Relaxed structures from a DFT study of Mn substituting for Ru at the Σ3 (112)[1-10] symmetric tilt grain boundary in CsCl-type RuAl

They can include metastable forms and reference structures, such as a clean host or a free molecule. Learned potentials proposed many of the starting structures, and made any amorphous part.

A slab (Al88MnRu87, net moment 12 μB), relaxed in r2SCAN with the first 24 atoms held:
176
Lattice="8.4373 5.1668 0 -8.4373 5.1668 0 0 0 38.54" pbc="T T F"
Al -1.054 2.571 17.3
Al 3.165 2.571 17.3
Al -1.054 7.738 17.3
Al 3.165 7.738 17.3
Ru -5.272 5.135 17.399
Ru -1.054 5.135 17.399
Ru 3.165 5.136 17.399
Ru 7.383 5.135 17.399
Al 1.055 0.956 18.665
Ru -3.163 3.521 18.657
Ru 1.055 3.522 18.657
Ru 5.274 3.521 18.657
Al -3.163 6.123 18.665
Al 1.055 6.123 18.665
Al 5.274 6.123 18.665
Ru 1.055 8.688 18.657
Ru -5.272 5.139 19.915
Ru -1.054 5.139 19.915
Ru 3.165 5.139 19.915
Ru 7.383 5.139 19.915
Al -1.054 2.576 20.02
Al 3.165 2.576 20.02
Al -1.054 7.743 20.02
Al 3.165 7.743 20.02
Al 1.084 2.463 6.49
Al -3.163 2.709 6.539
Mn 5.275 5.045 6.458
Ru -7.378 5.07 6.529
Ru 1.058 5.069 6.529
Ru -3.163 5.16 6.487
Al -3.164 7.627 6.523
Al 1.025 7.629 6.49
Ru -5.322 3.543 7.53
Ru -1.005 3.542 7.53
Ru 3.188 3.57 7.498
Ru -1.079 8.736 7.499
Al -5.248 6.105 7.645
Al -1.075 6.103 7.644
Al -0.977 0.967 7.67
Al 3.092 6.136 7.671
Ru 5.275 6.84 8.757
Ru 1.086 1.73 8.88
Al -3.162 4.303 8.863
Al 1.06 4.305 8.91
Ru -3.163 6.897 8.882
Ru 1.026 6.896 8.88
Al 1.051 9.472 8.91
Al 5.274 4.254 8.966
Al -1.059 2.609 10.007
Al 3.178 2.621 10.033
Al -1.066 7.788 10.033
Al 3.172 7.776 10.007
Ru -5.269 5.178 10.068
Ru -1.057 5.179 10.068
Ru 3.169 5.188 10.054
Ru 7.379 5.189 10.055
Al 1.054 0.843 11.3
Ru -3.163 3.431 11.27
Ru 1.052 3.423 11.289
Ru 5.274 3.434 11.321
Al -3.162 6.017 11.298
Al 1.058 6.009 11.3
Al 5.275 6.022 11.279
Ru 1.059 8.59 11.288
Ru -1.058 1.733 12.475
Al -5.272 4.312 12.492
Al -1.055 4.313 12.492
Al 3.157 4.321 12.489
Ru -5.275 6.896 12.48
Ru -1.051 6.897 12.481
Ru 3.169 6.899 12.475
Al -1.047 9.488 12.489
Al -3.163 2.569 13.729
Al 1.051 2.565 13.735
Ru -7.382 5.156 13.731
Ru -3.164 5.156 13.724
Ru 1.054 5.156 13.732
Ru 5.273 5.159 13.725
Al -3.163 7.729 13.748
Al 1.06 7.732 13.734
Al -1.057 0.876 14.907
Ru -5.274 3.449 14.923
Ru -1.054 3.45 14.923
Ru 3.162 3.451 14.92
Al -5.274 6.04 14.909
Al -1.058 6.041 14.909
Al 3.163 6.042 14.906
Ru -1.052 8.618 14.92
Al -3.165 4.266 16.139
Al 1.055 4.267 16.143
Al 5.273 4.266 16.14
Al 1.054 9.434 16.143
Ru 1.053 1.68 16.205
Ru -3.165 6.844 16.205
Ru 1.054 6.847 16.205
Ru 5.272 6.846 16.205
Ru 1.054 1.69 21.119
Ru -3.165 6.856 21.119
Ru 1.054 6.856 21.119
Ru 5.272 6.857 21.119
Al -3.164 4.277 21.177
Al 1.055 4.277 21.177
Al 5.273 4.277 21.177
Al 1.054 9.443 21.177
Al -1.056 0.877 22.4
Ru -5.273 3.458 22.395
Ru -1.055 3.458 22.395
Ru 3.164 3.457 22.395
Al -5.275 6.044 22.4
Al -1.056 6.044 22.4
Al 3.162 6.044 22.4
Ru -1.055 8.624 22.395
Al -3.164 2.584 23.592
Al 1.055 2.584 23.592
Ru -7.383 5.172 23.595
Ru -3.164 5.172 23.595
Ru 1.054 5.172 23.595
Ru 5.273 5.172 23.595
Al -3.164 7.751 23.592
Al 1.055 7.751 23.592
Ru -1.054 1.735 24.824
Al -5.273 4.318 24.824
Al -1.054 4.318 24.824
Al 3.164 4.318 24.824
Ru -5.272 6.902 24.824
Ru -1.054 6.902 24.824
Ru 3.165 6.902 24.824
Al -1.054 9.485 24.824
Al 1.056 0.861 26.032
Ru -3.163 3.444 26.049
Ru 1.056 3.444 26.049
Ru 5.274 3.444 26.049
Al -3.163 6.028 26.032
Al 1.056 6.028 26.032
Al 5.275 6.028 26.032
Ru 1.056 8.61 26.049
Al -1.053 2.589 27.25
Al 3.165 2.589 27.251
Ru -5.272 5.167 27.255
Ru -1.053 5.167 27.255
Ru 3.165 5.167 27.255
Ru 7.384 5.167 27.255
Al -1.053 7.756 27.251
Al 3.165 7.756 27.25
Ru 1.056 1.743 28.466
Al -3.162 4.339 28.51
Al 1.056 4.338 28.51
Al 5.275 4.339 28.51
Ru -3.163 6.909 28.466
Ru 1.056 6.909 28.466
Ru 5.274 6.909 28.466
Al 1.056 9.505 28.51
Al -1.054 0.859 29.638
Al -5.273 6.027 29.638
Al -1.054 6.026 29.638
Al 3.165 6.027 29.639
Ru -5.272 3.454 29.677
Ru -1.053 3.453 29.677
Ru 3.165 3.454 29.677
Ru -1.053 8.62 29.677
Al -3.163 2.676 30.885
Al 1.057 2.675 30.885
Al -3.163 7.842 30.885
Al 1.057 7.842 30.885
Ru -7.383 5.277 31.016
Ru -3.164 5.277 31.016
Ru 1.054 5.277 31.017
Ru 5.273 5.277 31.017
Ru -1.053 1.644 32.009
Al -5.274 4.206 32.041
Al -1.056 4.205 32.042
Al 3.163 4.206 32.041
Ru -5.272 6.811 32.01
Ru -1.053 6.811 32.009
Ru 3.166 6.811 32.01
Al -1.056 9.372 32.042

A slab (Al88MnRu87, net moment 12.1 μB), relaxed in r2SCAN with the first 24 atoms held:
176
Lattice="8.4373 5.1668 0 -8.4373 5.1668 0 0 0 38.54" pbc="T T F"
Al -1.054 2.571 17.3
Al 3.165 2.571 17.3
Al -1.054 7.738 17.3
Al 3.165 7.738 17.3
Ru -5.272 5.135 17.399
Ru -1.054 5.135 17.399
Ru 3.165 5.136 17.399
Ru 7.383 5.135 17.399
Al 1.055 0.956 18.665
Ru -3.163 3.521 18.657
Ru 1.055 3.522 18.657
Ru 5.274 3.521 18.657
Al -3.163 6.123 18.665
Al 1.055 6.123 18.665
Al 5.274 6.123 18.665
Ru 1.055 8.688 18.657
Ru -5.272 5.139 19.915
Ru -1.054 5.139 19.915
Ru 3.165 5.139 19.915
Ru 7.383 5.139 19.915
Al -1.054 2.576 20.02
Al 3.165 2.576 20.02
Al -1.054 7.743 20.02
Al 3.165 7.743 20.02
Al -3.164 2.476 6.499
Al 1.054 2.476 6.499
Ru -7.38 5.081 6.528
Ru -3.161 5.081 6.529
Ru 1.058 5.081 6.528
Ru 5.276 5.081 6.529
Al -3.164 7.643 6.499
Al 1.054 7.643 6.499
Ru -5.274 3.547 7.521
Ru -1.055 3.548 7.521
Ru 3.164 3.547 7.521
Ru -1.055 8.714 7.521
Al -1.052 0.947 7.648
Al -5.271 6.114 7.648
Al -1.052 6.114 7.648
Al 3.166 6.114 7.648
Ru 1.056 1.721 8.864
Al -3.163 4.294 8.901
Al 1.056 4.294 8.9
Al 5.274 4.294 8.901
Ru -3.162 6.888 8.864
Ru 1.056 6.888 8.864
Ru 5.275 6.888 8.864
Al 1.056 9.461 8.9
Al -1.052 2.615 10.022
Al 3.166 2.615 10.022
Al -1.053 7.782 10.022
Al 3.166 7.782 10.022
Ru -5.272 5.185 10.065
Ru -1.054 5.185 10.065
Ru 3.165 5.185 10.065
Ru 7.384 5.185 10.065
Al 1.056 0.852 11.297
Ru -3.163 3.432 11.286
Ru 1.055 3.432 11.286
Ru 5.274 3.432 11.286
Al -3.163 6.018 11.297
Al 1.056 6.019 11.297
Al 5.275 6.018 11.297
Ru 1.055 8.599 11.286
Ru -1.053 1.729 12.478
Al -5.273 4.315 12.492
Al -1.054 4.315 12.492
Al 3.164 4.314 12.492
Ru -5.272 6.896 12.478
Ru -1.053 6.896 12.478
Ru 3.165 6.896 12.478
Al -1.054 9.481 12.492
Al -3.163 2.566 13.734
Al 1.056 2.566 13.734
Ru -7.383 5.157 13.729
Ru -3.164 5.157 13.729
Ru 1.055 5.157 13.729
Ru 5.273 5.157 13.729
Al -3.163 7.733 13.734
Al 1.056 7.733 13.734
Al -1.056 0.875 14.908
Ru -1.054 3.45 14.921
Ru 3.164 3.45 14.921
Ru -5.273 3.45 14.921
Al -5.275 6.041 14.909
Al -1.056 6.041 14.909
Al 3.162 6.041 14.908
Ru -1.054 8.617 14.921
Al -3.164 4.267 16.141
Al 1.054 4.267 16.141
Al 5.273 4.267 16.141
Al 1.055 9.434 16.141
Ru 1.054 1.68 16.205
Ru -3.165 6.847 16.205
Ru 1.054 6.847 16.205
Ru 5.272 6.847 16.205
Ru 1.053 1.69 21.119
Ru -3.165 6.854 21.117
Ru 1.054 6.856 21.119
Ru 5.272 6.853 21.12
Al -3.164 4.274 21.178
Al 1.053 4.277 21.175
Al 5.273 4.275 21.177
Al 1.055 9.444 21.176
Al -1.057 0.878 22.404
Ru -5.276 3.458 22.398
Ru -1.053 3.457 22.399
Ru 3.162 3.457 22.392
Al -5.274 6.044 22.4
Al -1.058 6.044 22.4
Al 3.163 6.045 22.403
Ru -1.053 8.624 22.392
Al -3.164 2.578 23.583
Al 1.057 2.583 23.593
Ru -7.381 5.171 23.593
Ru -3.165 5.169 23.597
Ru 1.052 5.171 23.592
Ru 5.273 5.17 23.594
Al -3.164 7.749 23.586
Al 1.052 7.75 23.593
Ru -1.05 1.739 24.828
Al -5.276 4.324 24.832
Al -1.052 4.325 24.832
Al 3.162 4.318 24.818
Ru -5.268 6.903 24.822
Ru -1.059 6.903 24.823
Ru 3.161 6.906 24.827
Al -1.053 9.485 24.818
Al 1.064 0.861 26.031
Ru -3.163 3.438 26.031
Ru 5.274 3.446 26.035
Al -3.163 6.023 26.039
Al 1.047 6.028 26.03
Al 5.274 6.026 26.026
Ru 1.055 8.61 26.05
Ru 1.056 3.443 26.051
Al 3.166 2.584 27.246
Ru 3.16 5.173 27.239
Ru 7.388 5.172 27.24
Al -1.053 7.75 27.247
Al -1.061 2.606 27.267
Ru -5.275 5.17 27.272
Ru -1.051 5.17 27.271
Al 3.173 7.774 27.267
Al -3.162 4.304 28.45
Ru 1.039 1.749 28.463
Al 1.055 4.338 28.517
Al 5.275 4.336 28.487
Ru -3.163 6.886 28.497
Ru 1.073 6.916 28.463
Ru 5.274 6.905 28.458
Al 1.057 9.505 28.517
Al -1.076 0.862 29.619
Al 3.188 6.027 29.618
Al -5.328 6.051 29.642
Al -0.997 6.052 29.641
Ru -5.247 3.477 29.749
Ru -1.079 3.479 29.748
Ru 3.184 3.455 29.655
Ru -1.074 8.622 29.655
Al -3.16 2.551 30.882
Al 1.13 2.666 30.887
Al 0.981 7.834 30.887
Al -3.164 7.862 30.886
Ru 5.273 5.242 31.002
Ru -7.452 5.277 31.011
Ru 1.122 5.277 31.011
Mn -3.164 5.276 31.098
Ru -0.997 1.636 32.002
Al 3.202 4.181 32.039
Ru -5.182 6.759 32.015
Ru -1.143 6.759 32.015
Ru 3.109 6.805 31.999
Al -1.094 9.347 32.04
Al -5.477 4.197 32.141
Al -0.853 4.194 32.139
